Relaxed surfaces of TeBe4O7 (P63mc)

Miller indices refer to the conventional cell with roughly a = 5.4 Å, c = 8.8 Å. A slab's termination, or an adsorbate's site, needn't be the most stable one. Unless it was free, the lattice is the bulk crystal's, which may come from another functional.

A (11-20) slab (32 Be, 56 O and 8 Te atoms), relaxed in r2SCAN with the first 48 atoms held:
96
Lattice="8.7441 0 0 0 9.2939 0 0 0 23.6682" pbc="T T F"
O 1.107 0.764 9.813
Be 2.743 0.772 9.826
O 3.27 2.313 9.848
O 7.642 2.333 9.814
O 5.479 3.883 9.849
Be 7.115 3.875 9.836
O 1.107 5.411 9.849
Be 2.743 5.419 9.836
O 3.27 6.96 9.814
O 7.642 6.98 9.848
O 5.479 8.53 9.813
Be 7.115 8.522 9.826
O 3.27 0.02 11.172
Te 0.001 1.549 11.172
O 1.107 3.119 11.172
Be 2.743 3.104 11.172
Be 0.522 4.647 11.172
O 3.261 4.647 11.172
Be 4.894 4.647 11.172
O 7.633 4.647 11.172
O 5.479 6.175 11.172
Be 7.115 6.19 11.172
Te 4.374 7.745 11.172
O 7.642 9.274 11.172
O 1.107 0.764 12.532
Be 2.743 0.772 12.519
O 3.27 2.313 12.497
O 7.642 2.333 12.531
O 5.479 3.883 12.496
Be 7.115 3.875 12.509
O 1.107 5.411 12.496
Be 2.743 5.419 12.509
O 3.27 6.96 12.531
O 7.642 6.98 12.497
O 5.479 8.53 12.532
Be 7.115 8.522 12.519
Be 0.522 0 13.855
O 3.261 0 13.855
Be 4.894 0 13.855
O 7.633 0 13.855
O 5.479 1.528 13.855
Be 7.115 1.543 13.855
Te 4.374 3.098 13.855
O 7.642 4.627 13.855
O 3.27 4.667 13.855
Te 0.001 6.196 13.855
O 1.107 7.766 13.855
Be 2.743 7.751 13.855
O 7.525 2.297 7.142
O 3.27 2.37 7.135
O 5.591 3.782 7.136
O 1.218 5.512 7.136
O 7.642 6.924 7.135
O 3.153 6.997 7.142
O 1.03 0.754 7.172
O 5.402 8.54 7.172
Be 7.118 3.759 7.329
Be 2.746 5.535 7.329
Be 2.508 1.08 7.393
Be 6.88 8.214 7.393
Be 0.466 0.032 8.442
Te 4.395 3.07 8.449
Te 0.023 6.224 8.449
Be 4.838 9.262 8.442
O 3.216 0.053 8.468
O 5.479 1.46 8.524
Be 7.102 1.493 8.451
O 7.73 4.603 8.478
O 3.358 4.691 8.478
O 1.106 7.834 8.524
Be 2.73 7.801 8.451
O 7.588 9.241 8.468
O 1.087 0.763 15.185
Be 2.714 0.79 15.228
O 3.272 2.33 15.219
O 7.644 2.303 15.22
Be 7.141 3.826 15.249
O 5.506 3.856 15.233
O 1.134 5.437 15.233
Be 2.769 5.468 15.249
O 3.272 6.991 15.22
O 7.644 6.964 15.219
O 5.46 8.531 15.185
Be 7.086 8.504 15.228
Be 2.659 3.314 16.27
Be 0.469 4.455 16.271
Be 4.841 4.839 16.271
Be 7.031 5.98 16.27
O 7.723 4.638 16.474
O 3.351 4.656 16.474
O 3.199 0.133 16.552
Te 8.669 1.384 16.575
Te 4.297 7.91 16.575
O 7.571 9.161 16.552
O 1.213 3.201 16.657
O 5.585 6.093 16.657

A (21-30) slab (48 Be, 84 O and 12 Te atoms), relaxed in r2SCAN:
144
Lattice="8.7441 0 0 0 14.1967 0 0 0 24.8361" pbc="T T F"
O 7.752 12.429 7.078
O 3.156 5.829 7.17
Te 4.202 4.292 7.341
O 1.145 10.782 7.534
O 5.547 2.446 7.635
O 5.562 9.535 7.772
Be 6.998 2.357 8.014
O 7.581 8.036 8.045
Be 7.105 9.49 7.969
Be 2.283 9.933 8.029
O 3.335 1 8.082
O 7.736 1.031 8.078
O 2.982 8.458 8.093
Be 4.84 1.241 8.222
Be 2.511 6.87 8.178
O 1.21 13.649 8.202
Be 0.463 0.826 8.305
O 0.959 6.63 8.323
O 5.478 5.159 8.516
Te 0.065 12.002 8.503
Be 2.692 13.902 8.554
O 7.66 3.557 8.815
O 3.257 3.597 8.857
Be 6.957 4.932 8.891
O 3.334 10.692 8.932
O 7.683 10.52 8.991
O 1.156 1.994 9.129
Be 2.791 2.059 9.122
Te 4.444 9.145 9.231
Be 7.165 0.372 9.397
O 5.532 0.469 9.434
O 5.456 7.556 9.524
Be 7.116 7.553 9.464
Be 0.493 6.119 9.72
O 7.592 6.028 9.799
O 3.232 6.148 9.765
Be 4.828 6.123 9.771
O 7.745 13.129 9.768
O 3.309 13.175 9.779
O 1.093 4.582 10.015
Be 2.725 4.644 10.033
O 1.153 11.644 10.094
Be 2.771 11.671 10.085
Te 0.04 3.02 10.356
Be 7.141 10.105 10.436
O 5.518 10.149 10.461
O 7.689 1.475 10.636
O 3.349 1.568 10.628
O 3.309 8.637 10.724
O 7.625 8.574 10.685
Be 2.736 7.126 10.929
Te 4.435 0.008 10.967
O 1.093 7.078 10.953
O 5.477 5.555 11.186
Be 7.193 12.645 11.207
O 5.534 12.661 11.244
Be 7.117 5.578 11.274
O 7.643 4.034 11.512
O 3.268 4.069 11.479
Be 0.562 11.141 11.529
O 7.678 11.134 11.573
O 3.301 11.173 11.559
Be 4.933 11.169 11.563
O 1.154 2.5 11.81
Be 2.799 2.546 11.804
O 1.121 9.641 11.843
Be 2.765 9.656 11.845
O 5.538 1.039 12.133
Be 7.17 1.005 12.113
Te 0 8.095 12.149
O 7.648 6.544 12.441
O 3.276 6.639 12.395
O 3.326 13.7 12.445
O 7.698 13.679 12.391
Te 4.372 5.087 12.688
O 1.166 12.144 12.703
Be 2.798 12.178 12.723
O 5.493 3.542 12.993
Be 7.137 3.527 12.991
Be 7.171 10.637 13.032
O 5.526 10.683 13.026
Be 0.561 2.014 13.273
O 3.306 2.048 13.263
Be 4.934 2.042 13.308
O 7.673 2.009 13.277
O 3.271 9.149 13.324
O 7.64 9.114 13.358
O 1.162 0.521 13.592
Be 2.821 0.537 13.629
Be 2.745 7.604 13.562
O 1.104 7.628 13.65
O 5.465 6.105 13.883
Be 7.108 6.056 13.907
Te 0.063 13.174 13.869
O 7.681 4.545 14.112
O 3.253 4.609 14.151
O 7.721 11.614 14.208
O 3.317 11.707 14.2
O 1.146 3.034 14.375
Be 2.769 3.077 14.4
Te 4.412 10.163 14.48
O 5.526 1.539 14.742
Be 7.143 1.512 14.751
Be 7.097 8.538 14.804
O 5.465 8.601 14.821
O 3.22 7.155 15.037
O 7.681 0.008 15.058
O 3.373 0.054 15.068
O 7.604 7.034 15.071
Be 0.456 7.06 15.065
Be 4.865 7.064 15.116
O 1.083 5.626 15.312
Be 2.744 5.63 15.372
O 1.16 12.713 15.402
Be 2.793 12.811 15.439
Te 0.072 4.038 15.605
Be 7.163 11.123 15.714
O 5.528 11.189 15.707
O 3.311 2.663 15.845
O 7.706 2.491 15.904
Be 2.585 8.25 15.945
O 3.288 9.626 16.021
O 7.629 9.586 15.979
Te 4.437 1.181 16.333
O 1.106 8.023 16.32
Be 7.064 13.477 16.282
O 5.331 6.553 16.513
Be 4.835 12.357 16.531
Be 0.468 11.941 16.614
O 5.582 13.731 16.634
O 7.354 4.724 16.743
Be 6.883 6.312 16.658
Be 6.655 3.249 16.807
O 3.209 5.147 16.791
Be 2.626 10.826 16.822
O 3.364 12.152 16.758
O 7.707 12.183 16.755
Be 2.733 3.692 16.868
O 1.19 3.648 17.064
O 1.175 10.736 17.201
O 5.517 2.401 17.302
Te 8.574 8.891 17.495
O 7.528 7.353 17.666
O 3.38 0.754 17.758

A (10-10) slab (24 Be, 42 O and 6 Te atoms), relaxed in r2SCAN with the first 28 atoms held:
72
Lattice="5.3658 0 0 0 8.7441 0 0 0 28.2083" pbc="T T F"
O 1.323 5.479 11.784
O 4.042 5.479 11.784
Be 1.336 7.115 11.777
Be 4.029 7.115 11.777
Be 0 0.522 12.549
O 0 3.261 12.549
Be 0 4.894 12.549
O 0 7.633 12.549
O 2.683 7.642 12.529
O 2.683 3.27 12.569
O 1.323 1.107 13.313
O 4.042 1.107 13.313
Be 1.336 2.743 13.32
Be 4.029 2.743 13.32
Te 2.683 0.001 14.097
O 0 5.479 14.077
Be 0 7.115 14.092
O 1.359 3.27 14.862
O 4.007 3.27 14.862
O 1.324 7.642 14.882
O 4.042 7.642 14.882
Te 0 4.374 15.646
O 2.683 1.107 15.667
Be 2.683 2.743 15.652
O 1.359 5.479 16.431
O 4.006 5.479 16.431
Be 1.347 7.115 16.424
Be 4.019 7.115 16.424
O 1.591 5.586 6.925
Be 1.272 6.973 7.413
Be 2.332 4.746 7.944
O 5.334 7.638 7.877
O 2.666 3.265 7.955
O 2.527 7.707 7.967
Be 2.678 0.459 8.215
O 0.029 3.515 8.315
O 1.338 1.131 8.631
O 4.016 1.125 8.61
Be 3.999 2.802 8.599
Be 1.372 2.744 8.655
O 2.657 5.453 9.395
Be 2.7 7.084 9.419
Te 5.356 8.711 9.411
O 4.037 3.242 10.239
O 3.989 7.638 10.234
O 1.349 3.218 10.269
O 1.361 7.639 10.253
O 5.351 1.081 11
Be 0.001 2.704 11.011
Te 2.686 4.382 10.999
O 0.005 7.668 17.138
Be 2.682 0.498 17.174
O 2.657 3.27 17.19
O 5.342 3.279 17.228
Be 2.679 4.893 17.186
O 2.699 7.616 17.226
O 1.36 1.103 17.895
O 3.97 1.094 17.942
Be 1.329 2.711 17.926
Be 3.964 2.759 18.003
Te 0.005 0.045 18.72
O 2.624 5.468 18.739
Be 2.742 7.089 18.811
O 1.259 3.124 19.526
O 3.944 3.269 19.527
O 4.246 7.378 19.518
O 1.34 7.609 19.501
Be 5.208 2.591 20.044
Be 0.232 6.605 20.036
O 5.283 1.079 20.264
Te 2.36 4.439 20.322
O 0.678 5.361 20.721

A (10-12) slab (32 Be, 56 O and 8 Te atoms), relaxed in r2SCAN with the first 36 atoms held:
96
Lattice="5.3658 0 0 0 12.7607 0 0 0 26.9971" pbc="T T F"
O 0 4.834 11.241
O 2.683 4.842 11.22
O 0 11.222 11.22
O 2.683 11.243 11.213
Be 1.347 3.925 11.372
Be 4.019 3.925 11.372
O 0 1.094 11.789
Be 0 9.743 11.9
O 1.359 6.918 12.312
O 4.006 6.918 12.312
Be 2.683 5.961 12.409
Be 0 12.341 12.409
O 1.324 3.163 12.812
O 4.042 3.163 12.812
O 1.324 9.529 12.826
O 4.042 9.529 12.826
Be 0 2.226 12.97
Te 2.683 10.856 13.092
O 1.323 12.186 13.36
O 4.042 12.186 13.36
Be 1.347 8.045 13.499
Be 4.019 8.045 13.499
O 2.683 5.249 13.883
Te 2.683 3.348 14.154
O 2.683 1.449 14.425
O 0 1.457 14.404
O 2.683 7.838 14.404
O 0 7.859 14.398
Be 1.336 0.54 14.556
Be 4.029 0.54 14.556
O 2.683 10.471 14.973
Be 2.683 6.359 15.085
O 1.323 3.534 15.497
O 4.042 3.534 15.497
Be 0 2.576 15.594
Be 2.683 8.956 15.594
Be 1.315 2.025 7.527
O 2.664 12.12 7.495
Te 2.676 10.279 7.721
O 2.681 7.958 7.897
O 2.645 1.896 8.036
O 5.337 1.879 8.023
O 5.362 8.174 8.103
Be 1.341 7.489 8.391
Be 4.02 7.483 8.388
Be 2.741 0.44 8.641
O 2.619 4.484 8.618
Be 2.759 3.023 9.144
O 1.319 10.293 9.091
O 4.039 10.301 9.084
Be 5.36 9.346 9.163
O 1.376 0.16 9.648
O 4.015 0.162 9.64
O 1.352 6.522 9.634
O 4.014 6.499 9.62
Be 2.674 5.544 9.736
Te 0.008 1.488 9.884
O 1.375 2.822 10.191
O 4.024 2.823 10.179
Be 1.334 11.453 10.294
Be 4.033 11.451 10.296
O 5.357 8.632 10.702
Te 5.363 6.722 10.971
O 4.053 6.139 15.976
O 1.363 6.161 16.005
O 1.322 12.563 16.023
O 3.943 12.574 16.002
Be 2.626 11.58 16.131
Te 0.001 7.489 16.275
Be 1.338 4.685 16.63
Be 4.133 4.677 16.62
O 1.336 8.82 16.559
O 3.967 8.763 16.585
O 5.35 1.872 17.11
Te 5.287 12.724 17.346
O 2.752 4.573 17.458
O 5.236 10.852 17.544
O 0.076 4.417 17.627
O 2.594 10.836 17.608
Be 1.233 9.926 17.806
Be 3.946 9.894 17.83
O 0.036 7.015 18.184
Be 0.17 2.909 18.34
Be 2.472 12.097 18.508
O 3.688 0.306 18.595
O 1.146 0.057 18.765
Be 0.074 5.538 18.876
Be 3.075 1.704 18.951
O 1.737 2.653 19.076
Be 5.308 8.268 19.138
O 4.149 9.223 19.228
O 1.048 9.281 19.219
O 4.128 2.82 19.267
Te 2.799 4.3 19.287
O 4.109 5.448 19.823
O 1.347 5.249 19.866

A (10-13) slab (40 Be, 70 O and 10 Te atoms), relaxed in r2SCAN with the first 48 atoms held:
120
Lattice="5.3658 0 0 2.6829 16.4562 0 0 0 25.9198" pbc="T T F"
O 4.006 8.524 10.817
O 6.725 8.524 10.817
O 2.683 4.078 10.998
O 5.366 4.056 11.001
Be 2.683 11.348 10.977
O 4.007 12.297 11.004
O 6.725 12.297 11.004
Be 5.366 15.12 11.15
O 4.042 16.078 11.24
O 6.689 16.078 11.24
Be 5.366 2.473 11.382
O 5.366 6.529 12.068
O 1.324 2.084 12.249
O 4.042 2.084 12.249
Be 4.019 9.387 12.207
Be 6.712 9.387 12.207
O 2.683 10.316 12.236
O 5.366 10.304 12.254
Be 5.366 4.923 12.384
Te 5.366 12.219 12.355
O 5.366 14.136 12.458
Be 1.347 0.497 12.621
Be 4.019 0.497 12.621
Te 2.683 3.335 12.767
O 1.323 4.587 13.286
O 4.042 4.587 13.286
Be 5.366 7.411 13.446
O 2.683 0.119 13.47
O 5.366 0.141 13.468
O 4.042 8.361 13.473
O 6.69 8.361 13.473
Be 2.683 11.183 13.619
O 4.006 12.142 13.709
O 6.725 12.142 13.709
Be 5.366 14.993 13.851
O 2.683 2.592 14.538
Be 1.336 5.45 14.676
Be 4.029 5.45 14.676
O 2.683 6.367 14.723
O 5.366 6.379 14.705
O 4.042 14.603 14.718
O 6.69 14.603 14.718
Te 2.683 8.282 14.824
Be 2.683 0.987 14.853
O 2.683 10.2 14.927
Be 4.019 13.017 15.091
Be 6.712 13.017 15.091
Te 2.683 15.854 15.236
O 5.366 14.392 7.1
O 2.683 1.552 7.168
O 4.024 9.984 7.213
O 6.708 9.984 7.213
O 5.366 1.679 7.351
Te 2.683 3.788 7.365
Be 1.341 0.942 7.517
Be 4.025 0.942 7.517
O 2.683 5.667 7.523
Be 5.366 13.031 7.57
Be 4.036 8.648 7.924
Be 6.695 8.648 7.924
Te 2.683 11.141 7.887
O 4.043 12.44 8.311
O 6.689 12.44 8.311
Be 5.366 15.219 8.359
O 5.366 8.034 8.477
O 2.683 8.076 8.541
O 4.035 16.211 8.537
O 6.697 16.211 8.537
Be 5.366 2.611 8.621
O 1.321 3.58 8.716
O 4.045 3.58 8.716
Be 2.683 6.445 8.85
O 2.683 10.44 9.642
O 1.361 6.042 9.766
O 4.005 6.042 9.766
Be 4.029 13.348 9.752
Be 6.703 13.348 9.752
O 2.683 14.231 9.792
O 5.366 14.238 9.783
Te 2.683 16.154 9.885
O 5.366 1.633 9.989
Be 2.683 8.848 9.992
Be 1.34 4.426 10.137
Be 4.026 4.426 10.137
Te 5.366 7.244 10.323
O 1.381 0.601 15.81
O 3.985 0.601 15.81
Be 2.683 3.508 15.901
O 1.368 4.457 15.94
O 3.997 4.457 15.94
O 2.683 12.606 15.947
O 5.366 12.695 15.855
Be 5.366 7.319 16.038
O 4.056 8.233 16.142
O 6.675 8.233 16.142
Be 2.683 11.018 16.362
O 5.366 2.487 16.938
O 2.683 14.997 17.005
Be 1.276 1.595 17.133
Be 4.09 1.595 17.133
O 2.683 2.421 17.222
Te 5.366 4.353 17.329
O 4.041 10.687 17.251
O 6.691 10.687 17.251
O 5.366 6.281 17.386
Be 2.683 13.349 17.434
Te 5.366 12.029 17.601
Be 3.992 9.076 17.701
Be 6.74 9.076 17.701
Be 2.683 15.908 18.185
Be 2.683 3.651 18.327
O 2.683 8.679 18.345
O 4.027 13.112 18.285
O 6.705 13.112 18.285
O 5.366 8.676 18.433
O 0.775 0.728 18.505
O 4.591 0.728 18.505
Be 5.366 7.245 18.499
O 1.332 4.251 18.627
O 4.034 4.251 18.627
